Relaxed structures from a DFT study of these cases:
- RuO4 adsorbed on a full inhibitor layer of benzenethiol (bound by PhSH → C6H5S* + ½ H2; 5.4 per nm²) on bare Cu(111)
- the reaction [C6H4S]H* + RuO4 → [C6H4S]ORuO2(OH)* at a full inhibitor layer of benzenethiol (bound by PhSH → C6H5S* + ½ H2; 5.4 per nm²) on bare Cu(111)
- the reaction RuO4 → RuO3* + O* at a full inhibitor layer of benzenethiol (bound by PhSH → C6H5S* + ½ H2; 5.4 per nm²) on bare Cu(111)
- RuO4 adsorbed on a full inhibitor layer of benzenethiol (bound by PhSH → C6H5S* + ½ H2; 5.4 per nm²), less one molecule per cell, on bare Cu(111)
- the reaction [C6H5S]* + RuO4 → [C6H5S]ORuO3* at a full inhibitor layer of benzenethiol (bound by PhSH → C6H5S* + ½ H2; 5.4 per nm²), less one molecule per cell, on bare Cu(111)
- the reaction RuO4 → RuO4* (between the inhibitors) at a full inhibitor layer of benzenethiol (bound by PhSH → C6H5S* + ½ H2; 5.4 per nm²), less one molecule per cell, on bare Cu(111)
- the reaction RuO4 → RuO3* + O* at a full inhibitor layer of benzenethiol (bound by PhSH → C6H5S* + ½ H2; 5.4 per nm²), less one molecule per cell, on bare Cu(111)

They can include metastable forms and reference structures, such as a clean host or a free molecule. Learned potentials proposed many of the starting structures, and made any amorphous part.

A slab (C42Cu108H35S7), relaxed in r2SCAN+rVV10 with the first 54 atoms held:
192
Lattice="13.0813 0 0 -6.5407 11.3288 0 0 0 27.5" pbc="T T F"
Cu 2.907 0 6
Cu 7.267 0 6
Cu 11.628 0 6
Cu 0.727 1.259 6
Cu 5.087 1.259 6
Cu 9.448 1.259 6
Cu -1.454 2.518 6
Cu 2.907 2.518 6
Cu 7.267 2.518 6
Cu 0.727 3.776 6
Cu 5.087 3.776 6
Cu 9.448 3.776 6
Cu -1.454 5.035 6
Cu 2.907 5.035 6
Cu 7.267 5.035 6
Cu -3.634 6.294 6
Cu 0.727 6.294 6
Cu 5.087 6.294 6
Cu -1.454 7.553 6
Cu 2.907 7.553 6
Cu 7.267 7.553 6
Cu -3.634 8.811 6
Cu 0.727 8.811 6
Cu 5.087 8.811 6
Cu -5.814 10.07 6
Cu -1.453 10.07 6
Cu 2.907 10.07 6
Cu 1.454 0 8.055
Cu 5.814 0 8.055
Cu 10.174 0 8.055
Cu -0.727 1.259 8.055
Cu 3.634 1.259 8.055
Cu 7.994 1.259 8.055
Cu 1.454 2.518 8.055
Cu 5.814 2.518 8.055
Cu 10.174 2.518 8.055
Cu -0.727 3.776 8.055
Cu 3.634 3.776 8.055
Cu 7.994 3.776 8.055
Cu -2.907 5.035 8.055
Cu 1.454 5.035 8.055
Cu 5.814 5.035 8.055
Cu -0.727 6.294 8.055
Cu 3.634 6.294 8.055
Cu 7.994 6.294 8.055
Cu -2.907 7.553 8.055
Cu 1.454 7.553 8.055
Cu 5.814 7.553 8.055
Cu -5.087 8.811 8.055
Cu -0.727 8.811 8.055
Cu 3.634 8.811 8.055
Cu -2.907 10.07 8.055
Cu 1.454 10.07 8.055
Cu 5.814 10.07 8.055
Cu 10.88 1.242 10.098
Cu 2.166 1.26 10.09
Cu 6.514 1.259 10.135
Cu -0.019 2.507 10.111
Cu 4.338 2.512 10.098
Cu 8.704 2.502 10.1
Cu 10.896 3.744 10.122
Cu 2.178 3.755 10.13
Cu 6.538 3.77 10.104
Cu 0.017 5.02 10.095
Cu 4.346 5.03 10.133
Cu 8.717 5.023 10.111
Cu -2.185 6.275 10.086
Cu 2.17 6.274 10.091
Cu 6.542 6.29 10.106
Cu -0.019 7.54 10.144
Cu 4.367 7.543 10.107
Cu 8.723 7.536 10.146
Cu -2.192 8.787 10.082
Cu 2.168 8.805 10.089
Cu 6.533 8.793 10.089
Cu -4.362 10.047 10.096
Cu 0 10.055 10.093
Cu -2.186 11.326 10.091
Cu 2.16 11.308 10.1
Cu 6.508 11.306 10.083
Cu 4.347 10.058 10.152
Cu 7.203 0.035 12.142
Cu 0.726 1.202 12.097
Cu 9.393 1.225 12.099
Cu 9.527 3.747 12.145
Cu 5.089 3.773 12.115
Cu -1.422 5.007 12.079
Cu 7.242 5.082 12.135
Cu 0.704 6.335 12.146
Cu 2.918 7.545 12.07
Cu 7.319 7.578 12.15
Cu -5.803 10.081 12.097
Cu -1.472 10.074 12.067
Cu -3.657 11.316 12.108
Cu 5.044 1.229 12.191
Cu -1.424 2.497 12.2
Cu 2.854 2.454 12.2
Cu 7.234 2.47 12.164
Cu 0.699 3.673 12.164
Cu 2.929 5.027 12.171
Cu 5.059 6.234 12.163
Cu 9.472 6.213 12.162
Cu -1.463 7.546 12.166
Cu 0.7 8.761 12.159
Cu -3.638 8.893 12.179
Cu 5.093 8.856 12.167
Cu 2.919 10.039 12.177
Cu 5.107 11.307 12.19
S 8.072 3.738 13.828
S 1.405 4.996 13.837
S 10.995 1.231 13.949
S -2.92 7.512 13.913
S 5.846 7.496 13.866
S 1.407 10.085 13.864
S 4.298 2.403 13.987
H 0.818 1.151 14.532
H -2.363 10.816 14.546
H -0.09 7.69 14.727
H 3.657 8.698 15.058
H 10.48 4.449 15.277
C 11.945 0.969 15.433
H 3.588 6.04 15.419
C 4.218 0.034 15.486
C 0.256 0.991 15.452
C 4.27 1.427 15.48
C 8.588 3.456 15.501
C -2.079 7.352 15.478
C 6.432 7.397 15.542
C 1.951 9.915 15.546
C 1.77 4.899 15.57
C -0.701 7.513 15.606
H 6.141 5.268 15.663
H 6.833 9.512 15.686
C 3.074 9.149 15.855
H 6.781 2.398 15.981
H 0.013 3.732 15.992
C 9.808 3.944 15.962
C 2.902 5.529 16.087
C 6.429 6.166 16.199
C 6.826 8.56 16.207
H 0.338 11.12 16.3
C 7.717 2.787 16.361
C 0.884 4.224 16.41
H -3.936 6.969 16.482
H 10.147 0.759 16.593
C 11.23 0.777 16.616
C -2.871 7.114 16.6
C 1.209 10.529 16.555
C 0.928 0.838 16.656
H 2.007 0.878 16.669
C 4.314 2.126 16.691
H 4.332 3.21 16.68
H -2.365 9.596 16.692
C -2.322 10.677 16.695
C -0.122 7.452 16.867
H 0.951 7.568 16.966
C 3.437 8.98 17.184
C 10.139 3.783 17.301
H 4.319 8.397 17.422
C 3.13 5.494 17.457
C 6.796 6.108 17.539
C 7.186 8.486 17.546
C 8.063 2.63 17.696
H -1.996 4.172 17.66
C 11.913 0.622 17.814
C 0.221 0.661 17.84
C 1.134 4.187 17.774
C 4.275 0.04 17.901
C 4.324 1.431 17.894
H 4.008 5.988 17.857
C -2.282 7.069 17.857
C 1.581 10.347 17.879
H 6.806 5.148 18.042
C -0.909 7.242 17.994
H 7.491 9.391 18.057
C 9.268 3.138 18.172
C 7.16 7.267 18.218
C 2.69 9.57 18.199
C 2.249 4.828 18.303
H 7.381 2.11 18.359
H 0.45 3.65 18.421
H 11.347 0.474 18.727
H -2.906 6.884 18.724
H 0.99 10.808 18.663
H 0.758 0.556 18.777
H 4.351 1.985 18.826
H -2.263 10.821 18.836
H -0.446 7.202 18.974
H 9.537 3.014 19.215
H 2.974 9.429 19.235
H 7.443 7.221 19.263
H 2.433 4.806 19.37

A slab (C42Cu108H35O4RuS7), relaxed in r2SCAN+rVV10 with the first 54 atoms held:
197
Lattice="13.0813 0 0 -6.5407 11.3288 0 0 0 30" pbc="T T F"
Cu 2.907 0 6
Cu 7.267 0 6
Cu 11.628 0 6
Cu 0.727 1.259 6
Cu 5.087 1.259 6
Cu 9.448 1.259 6
Cu -1.454 2.518 6
Cu 2.907 2.518 6
Cu 7.267 2.518 6
Cu 0.727 3.776 6
Cu 5.087 3.776 6
Cu 9.448 3.776 6
Cu -1.454 5.035 6
Cu 2.907 5.035 6
Cu 7.267 5.035 6
Cu -3.634 6.294 6
Cu 0.727 6.294 6
Cu 5.087 6.294 6
Cu -1.454 7.553 6
Cu 2.907 7.553 6
Cu 7.267 7.553 6
Cu -3.634 8.811 6
Cu 0.727 8.811 6
Cu 5.087 8.811 6
Cu -5.814 10.07 6
Cu -1.453 10.07 6
Cu 2.907 10.07 6
Cu 1.454 0 8.056
Cu 5.814 0 8.056
Cu 10.174 0 8.056
Cu -0.727 1.259 8.056
Cu 3.634 1.259 8.056
Cu 7.994 1.259 8.056
Cu 1.454 2.518 8.056
Cu 5.814 2.518 8.056
Cu 10.174 2.518 8.056
Cu -0.727 3.776 8.056
Cu 3.634 3.776 8.056
Cu 7.994 3.776 8.056
Cu -2.907 5.035 8.056
Cu 1.454 5.035 8.056
Cu 5.814 5.035 8.056
Cu -0.727 6.294 8.056
Cu 3.634 6.294 8.056
Cu 7.994 6.294 8.056
Cu -2.907 7.553 8.056
Cu 1.454 7.553 8.056
Cu 5.814 7.553 8.056
Cu -5.087 8.811 8.056
Cu -0.727 8.811 8.056
Cu 3.634 8.811 8.056
Cu -2.907 10.07 8.056
Cu 1.454 10.07 8.056
Cu 5.814 10.07 8.056
Cu 2.178 1.253 10.097
Cu 6.524 1.256 10.137
Cu 10.884 1.255 10.089
Cu -0.015 2.526 10.111
Cu 4.343 2.514 10.102
Cu 8.71 2.511 10.104
Cu 2.173 3.763 10.112
Cu 6.53 3.757 10.102
Cu 10.897 3.756 10.139
Cu -0.008 5.017 10.119
Cu 4.357 5.021 10.129
Cu 8.72 5.019 10.138
Cu 2.167 6.276 10.101
Cu 6.525 6.281 10.109
Cu -0.025 7.522 10.133
Cu 4.347 7.548 10.087
Cu 8.707 7.509 10.082
Cu -2.164 8.781 10.081
Cu 2.176 8.801 10.088
Cu 6.542 8.804 10.101
Cu -4.367 10.068 10.06
Cu -0.016 10.064 10.087
Cu 4.357 10.064 10.127
Cu -2.19 11.32 10.119
Cu 2.166 11.307 10.099
Cu 6.517 11.309 10.087
Cu -2.204 6.284 10.158
Cu -3.637 8.776 11.973
Cu 7.218 0.015 12.135
Cu 9.406 1.23 12.099
Cu 0.709 1.252 12.067
Cu 2.956 5.017 12.137
Cu 7.207 5.036 12.132
Cu 2.882 7.536 12.108
Cu 7.215 7.534 12.134
Cu 0.707 8.749 12.081
Cu 5.138 8.85 12.143
Cu -1.458 10.089 12.137
Cu 7.244 10.091 12.136
Cu 2.882 0.01 12.158
Cu 5.067 1.226 12.174
Cu -1.411 2.484 12.2
Cu 2.852 2.468 12.172
Cu 7.254 2.466 12.177
Cu 0.729 3.696 12.198
Cu 9.506 3.736 12.18
Cu 5.103 3.779 12.162
Cu -1.422 4.964 12.156
Cu 0.708 6.319 12.165
Cu 5.079 6.275 12.156
Cu 2.966 10.052 12.151
Cu 5.101 11.317 12.163
Cu 9.387 6.241 12.281
Cu -1.434 7.557 12.295
O 8.478 7.639 13.57
O -2.205 9.062 13.595
O -4.552 10.33 13.598
S 1.439 9.909 13.788
S 4.354 2.437 13.929
S 8.022 3.692 13.889
S 1.535 5.018 13.858
S 4.617 7.605 13.909
S 11.024 1.208 13.963
S -2.009 6.013 13.996
H 0.831 0.797 14.481
Ru -3.788 8.956 14.645
H 7.422 1.032 14.901
H -2.056 11.016 14.938
H -0.944 3.532 15.106
H 5.407 5.193 15.198
C 0.277 0.681 15.407
C 11.975 0.819 15.424
C 5.588 7.32 15.37
C 8.179 2.951 15.503
C 1.538 9.378 15.471
C 4.619 1.742 15.551
H 1.504 2.78 15.612
C 2.045 4.85 15.554
C -1.687 5.467 15.648
H -0.523 8.772 15.563
H 3.619 9.872 15.613
C 7.789 1.631 15.725
C 4.589 0.369 15.776
C 5.752 6.013 15.819
H 2.656 6.902 15.771
H 5.949 9.41 15.757
C -1.186 4.201 15.923
C 6.048 8.396 16.127
C 0.398 8.908 16.121
C 2.746 9.525 16.149
C 1.868 3.623 16.182
C 2.52 5.949 16.264
O -3.791 9.021 16.326
H 4.791 3.688 16.433
H 8.937 4.763 16.377
H -2.434 7.309 16.484
H 2.034 0.276 16.559
C 0.956 0.384 16.582
C 11.274 0.672 16.62
H 10.202 0.81 16.633
C 4.802 2.624 16.612
C 8.644 3.737 16.554
C -2.017 6.334 16.694
C 7.852 1.108 17.007
C 6.324 5.787 17.062
C -1.849 11.221 17.077
H 7.529 0.091 17.183
C -1 3.815 17.242
H -1.921 10.158 17.253
H 6.431 4.773 17.424
C 6.64 8.15 17.36
H -0.599 2.836 17.454
C 2.126 3.503 17.536
C 0.47 8.64 17.481
C 2.802 9.248 17.506
C 2.819 5.8 17.613
C 0.261 0.232 17.776
C 11.958 0.371 17.79
C 8.7 3.2 17.835
C 6.766 6.853 17.837
C 4.939 2.133 17.901
H 7.021 8.983 17.934
H 1.968 2.547 18.02
C -1.839 5.929 18.008
H -0.408 8.275 17.998
H 3.744 9.362 18.03
C 4.865 0.768 18.142
C 8.302 1.89 18.066
H 3.225 6.642 18.156
C 1.659 8.827 18.178
C 2.602 4.59 18.258
C -1.317 4.671 18.287
H 9.058 3.82 18.648
H 0.8 0.006 18.69
H 11.402 0.271 18.715
H 5.079 2.831 18.719
H -2.111 6.604 18.812
H 7.222 6.669 18.803
H 8.335 1.475 19.067
H 4.956 0.383 19.151
H 1.7 8.615 19.24
H -1.165 4.354 19.313
H 2.819 4.49 19.315

A slab (C42Cu108H35O4RuS7), relaxed in r2SCAN+rVV10 with the first 54 atoms held:
197
Lattice="13.0813 0 0 -6.5407 11.3288 0 0 0 30" pbc="T T F"
Cu 2.907 0 6
Cu 7.267 0 6
Cu 11.628 0 6
Cu 0.727 1.259 6
Cu 5.087 1.259 6
Cu 9.448 1.259 6
Cu -1.454 2.518 6
Cu 2.907 2.518 6
Cu 7.267 2.518 6
Cu 0.727 3.776 6
Cu 5.087 3.776 6
Cu 9.448 3.776 6
Cu -1.454 5.035 6
Cu 2.907 5.035 6
Cu 7.267 5.035 6
Cu -3.634 6.294 6
Cu 0.727 6.294 6
Cu 5.087 6.294 6
Cu -1.454 7.553 6
Cu 2.907 7.553 6
Cu 7.267 7.553 6
Cu -3.634 8.811 6
Cu 0.727 8.811 6
Cu 5.087 8.811 6
Cu -5.814 10.07 6
Cu -1.453 10.07 6
Cu 2.907 10.07 6
Cu 1.454 0 8.056
Cu 5.814 0 8.056
Cu 10.174 0 8.056
Cu -0.727 1.259 8.056
Cu 3.634 1.259 8.056
Cu 7.994 1.259 8.056
Cu 1.454 2.518 8.056
Cu 5.814 2.518 8.056
Cu 10.174 2.518 8.056
Cu -0.727 3.776 8.056
Cu 3.634 3.776 8.056
Cu 7.994 3.776 8.056
Cu -2.907 5.035 8.056
Cu 1.454 5.035 8.056
Cu 5.814 5.035 8.056
Cu -0.727 6.294 8.056
Cu 3.634 6.294 8.056
Cu 7.994 6.294 8.056
Cu -2.907 7.553 8.056
Cu 1.454 7.553 8.056
Cu 5.814 7.553 8.056
Cu -5.087 8.811 8.056
Cu -0.727 8.811 8.056
Cu 3.634 8.811 8.056
Cu -2.907 10.07 8.056
Cu 1.454 10.07 8.056
Cu 5.814 10.07 8.056
Cu 8.706 0.004 10.107
Cu 2.163 1.242 10.123
Cu 6.528 1.236 10.125
Cu 10.882 1.246 10.1
Cu -0.025 2.498 10.129
Cu 4.349 2.496 10.102
Cu 8.707 2.522 10.119
Cu 2.163 3.758 10.107
Cu 6.525 3.754 10.077
Cu 10.894 3.766 10.136
Cu -0.002 5.033 10.091
Cu 4.349 5.012 10.109
Cu 8.734 5.035 10.098
Cu -2.182 6.283 10.104
Cu 2.183 6.282 10.116
Cu 6.532 6.282 10.089
Cu 0.003 7.545 10.128
Cu 4.352 7.54 10.085
Cu 8.722 7.526 10.092
Cu -2.174 8.806 10.109
Cu 2.176 8.789 10.103
Cu 6.522 8.808 10.097
Cu -4.375 10.058 10.085
Cu -0.002 10.056 10.091
Cu 4.367 10.07 10.112
Cu -2.194 11.311 10.111
Cu 6.531 11.327 10.136
Cu 2.85 2.508 12.14
Cu 7.21 2.468 12.141
Cu 0.649 3.707 12.128
Cu 5.119 3.808 12.145
Cu -1.429 5 12.136
Cu 2.967 5.027 12.148
Cu 7.263 5.059 12.073
Cu 5.117 6.245 12.109
Cu 0.712 6.336 12.146
Cu 7.227 7.486 12.114
Cu -3.572 8.786 12.11
Cu 5.06 8.844 12.147
Cu 2.901 10.074 12.094
Cu -3.626 11.277 12.14
Cu 5.102 1.177 12.153
Cu 0.688 1.258 12.208
Cu 9.368 1.264 12.154
Cu 11.578 2.519 12.185
Cu 9.467 3.808 12.184
Cu -3.631 6.295 12.206
Cu -1.427 7.574 12.154
Cu 2.894 7.554 12.179
Cu 0.781 8.783 12.158
Cu -1.465 10.048 12.153
Cu 7.199 10.068 12.175
Cu 0.743 11.319 12.176
Cu 5.075 11.297 12.184
O 8.028 8.698 13.257
S 4.373 2.492 13.796
S 1.377 4.988 13.783
S 10.796 1.287 13.915
S 7.84 3.905 13.856
S -2.106 6.422 13.949
S 4.44 7.535 13.856
S 0.096 10.061 13.921
O -3.521 11.055 14.032
O 0.942 1.602 14.104
Ru -5.283 11.187 14.383
H 8.009 6.748 14.686
H -3.196 9.047 14.656
H 7.983 1.089 15.033
H 3.407 9.923 15.133
H 10.074 3.823 15.204
C 7.521 4.76 15.391
C 1.077 5.186 15.517
C 7.762 6.125 15.538
C -2.33 7.275 15.503
H 1.541 7.288 15.488
O 6.93 10.221 15.454
C 10.915 1.883 15.597
C 4.169 2.486 15.555
H 3.814 4.597 15.612
C 4.246 7.986 15.561
C -2.904 8.539 15.561
C 0.479 10.573 15.588
H 4.489 0.372 15.753
H 0.586 3.112 15.8
C 7.659 0.454 15.851
C 3.699 9.218 15.905
C 10.419 3.132 15.962
C 1.291 6.432 16.104
C 3.92 3.693 16.197
H 11.851 0.068 16.271
C 4.303 1.3 16.275
H 6.872 2.949 16.338
C 0.73 4.073 16.281
H 5.083 6.137 16.264
H -0.396 8.795 16.421
C 7.126 3.989 16.48
C 4.64 7.082 16.544
C 11.435 1.022 16.562
H -1.461 5.658 16.617
C 0.075 9.744 16.635
C -1.939 6.626 16.671
C 7.675 6.689 16.803
C -3.118 9.142 16.792
H -3.582 10.121 16.823
H 7.836 7.753 16.909
C 7.868 0.836 17.171
C 3.548 9.535 17.246
C 10.358 3.473 17.308
H 8.389 1.762 17.378
C 1.187 6.552 17.482
H 3.13 10.493 17.512
C 3.812 3.718 17.579
H 9.928 4.426 17.589
C 4.185 1.341 17.658
C 0.626 4.216 17.658
C 7.069 4.561 17.743
C 11.395 1.39 17.9
C 7.377 5.905 17.912
C -2.165 7.235 17.899
C 4.483 7.417 17.881
H 1.365 7.517 17.94
C 0.268 10.154 17.947
C -2.763 8.488 17.967
H 3.612 4.66 18.074
C 7.424 0.04 18.22
H 4.298 0.422 18.222
C 3.937 8.642 18.237
C 3.942 2.545 18.313
C 10.831 2.602 18.281
H 0.38 3.35 18.258
C 0.861 5.447 18.261
H 11.792 0.706 18.644
H 6.781 3.945 18.588
H 4.799 6.713 18.641
H -1.863 6.719 18.804
H -0.071 9.512 18.752
H 7.346 6.356 18.897
H -2.944 8.956 18.929
H 7.581 0.358 19.244
H 10.774 2.876 19.329
H 0.793 5.545 19.339
H 3.81 8.903 19.281
H 3.854 2.568 19.393

A slab (C42Cu108H35O4RuS7, net moment 1.5 μB), relaxed in r2SCAN+rVV10 with the first 54 atoms held:
197
Lattice="13.0813 0 0 -6.5407 11.3288 0 0 0 30" pbc="T T F"
Cu 2.907 0 6
Cu 7.267 0 6
Cu 11.628 0 6
Cu 0.727 1.259 6
Cu 5.087 1.259 6
Cu 9.448 1.259 6
Cu -1.454 2.518 6
Cu 2.907 2.518 6
Cu 7.267 2.518 6
Cu 0.727 3.776 6
Cu 5.087 3.776 6
Cu 9.448 3.776 6
Cu -1.454 5.035 6
Cu 2.907 5.035 6
Cu 7.267 5.035 6
Cu -3.634 6.294 6
Cu 0.727 6.294 6
Cu 5.087 6.294 6
Cu -1.454 7.553 6
Cu 2.907 7.553 6
Cu 7.267 7.553 6
Cu -3.634 8.811 6
Cu 0.727 8.811 6
Cu 5.087 8.811 6
Cu -5.814 10.07 6
Cu -1.453 10.07 6
Cu 2.907 10.07 6
Cu 1.454 0 8.056
Cu 5.814 0 8.056
Cu 10.174 0 8.056
Cu -0.727 1.259 8.056
Cu 3.634 1.259 8.056
Cu 7.994 1.259 8.056
Cu 1.454 2.518 8.056
Cu 5.814 2.518 8.056
Cu 10.174 2.518 8.056
Cu -0.727 3.776 8.056
Cu 3.634 3.776 8.056
Cu 7.994 3.776 8.056
Cu -2.907 5.035 8.056
Cu 1.454 5.035 8.056
Cu 5.814 5.035 8.056
Cu -0.727 6.294 8.056
Cu 3.634 6.294 8.056
Cu 7.994 6.294 8.056
Cu -2.907 7.553 8.056
Cu 1.454 7.553 8.056
Cu 5.814 7.553 8.056
Cu -5.087 8.811 8.056
Cu -0.727 8.811 8.056
Cu 3.634 8.811 8.056
Cu -2.907 10.07 8.056
Cu 1.454 10.07 8.056
Cu 5.814 10.07 8.056
Cu 8.704 0.003 10.105
Cu 13.063 0.01 10.12
Cu 2.153 1.247 10.128
Cu 6.531 1.238 10.125
Cu 10.877 1.247 10.098
Cu -0.023 2.492 10.139
Cu 4.348 2.498 10.102
Cu 8.705 2.525 10.117
Cu 2.164 3.761 10.105
Cu 6.524 3.759 10.081
Cu 10.895 3.764 10.138
Cu -0.003 5.029 10.092
Cu 4.355 5.014 10.113
Cu 8.734 5.035 10.098
Cu -2.182 6.281 10.103
Cu 2.18 6.281 10.116
Cu 6.54 6.291 10.105
Cu 0.001 7.542 10.13
Cu 4.347 7.537 10.086
Cu 8.717 7.529 10.106
Cu -2.177 8.805 10.116
Cu 2.173 8.789 10.103
Cu 6.515 8.791 10.08
Cu -4.369 10.055 10.067
Cu -0.003 10.055 10.097
Cu 4.368 10.069 10.116
Cu -2.188 11.312 10.105
Cu 5.107 1.181 12.148
Cu 9.36 1.267 12.146
Cu 2.841 2.506 12.139
Cu 7.212 2.476 12.142
Cu 0.653 3.689 12.128
Cu -1.424 4.989 12.14
Cu 2.977 5.028 12.145
Cu 7.269 5.075 12.079
Cu 0.71 6.331 12.148
Cu 5.128 6.251 12.117
Cu -3.575 8.786 12.119
Cu 2.893 10.074 12.094
Cu 7.176 10.063 12.059
Cu -3.621 11.292 12.106
Cu 11.584 2.511 12.187
Cu 5.123 3.806 12.155
Cu 9.468 3.804 12.188
Cu -3.634 6.294 12.195
Cu 7.236 7.524 12.171
Cu -1.431 7.572 12.155
Cu 2.89 7.552 12.177
Cu 0.775 8.778 12.161
Cu 5.051 8.84 12.152
Cu -1.463 10.048 12.166
Cu 0.74 11.323 12.179
Cu 5.069 11.297 12.19
Cu 0.695 1.241 12.267
O -5.057 8.817 13.315
S 4.355 2.473 13.792
S 1.386 4.964 13.769
S 10.782 1.277 13.901
S 7.839 3.919 13.863
S -2.107 6.387 13.932
S 4.43 7.527 13.859
S 0.121 10.061 13.93
O -3.472 10.913 13.969
O 0.918 1.306 14.211
Ru -5.254 10.876 14.323
H 7.959 6.78 14.66
H -3.103 9.007 14.715
H 7.95 1.091 15.095
H 3.421 9.926 15.13
H 10.008 3.728 15.297
C 7.538 4.787 15.395
C 1.109 5.108 15.51
C 7.736 6.161 15.522
C -2.305 7.185 15.517
H 1.537 7.217 15.529
C 10.949 1.817 15.596
C 4.183 2.44 15.553
H 3.883 4.558 15.644
C 4.235 7.98 15.563
C -2.846 8.461 15.608
O 6.993 10.037 15.551
C 0.49 10.541 15.609
H 4.439 0.314 15.712
H 0.668 3.012 15.744
C 7.639 0.432 15.9
C 3.701 9.218 15.903
C 10.415 3.032 16.019
C 1.304 6.342 16.125
H 11.99 0.022 16.174
C 3.978 3.644 16.217
C 0.792 3.967 16.246
C 4.292 1.24 16.252
H 5.056 6.125 16.271
H 6.959 2.969 16.373
H -0.342 8.724 16.404
C 11.543 0.948 16.509
C 7.184 4.018 16.499
C 4.617 7.073 16.547
H -1.481 5.511 16.585
C 0.106 9.68 16.637
C -1.936 6.489 16.664
C 7.641 6.741 16.778
H 7.757 7.813 16.863
C -3.058 9.029 16.855
H -3.507 10.015 16.913
C 7.835 0.791 17.228
C 3.552 9.539 17.243
C 10.397 3.331 17.376
H 8.335 1.723 17.458
C 1.201 6.428 17.506
H 3.148 10.503 17.507
C 4.201 1.264 17.638
C 3.896 3.653 17.6
C 0.693 4.076 17.626
H 9.947 4.26 17.704
C 7.125 4.607 17.755
C 11.535 1.271 17.86
C 7.385 5.963 17.901
C -2.154 7.069 17.909
C 4.46 7.411 17.884
H 1.362 7.386 17.987
C -2.725 8.332 18.011
C 0.285 10.067 17.958
H 3.73 4.592 18.113
H 4.298 0.336 18.188
H 0.474 3.19 18.207
C 3.927 8.642 18.236
C 10.939 2.447 18.301
C 4.007 2.466 18.314
C 0.902 5.297 18.258
C 0.868 11.29 18.259
H 11.987 0.581 18.564
H 6.871 3.993 18.613
H 4.768 6.706 18.646
H -0.038 9.399 18.749
H -1.869 6.52 18.8
H 7.347 6.427 18.88
H -2.904 8.772 18.986
H 7.555 0.262 19.29
H 0.836 5.367 19.338
H 3.801 8.908 19.28
H 3.941 2.474 19.396
H 10.915 2.685 19.359
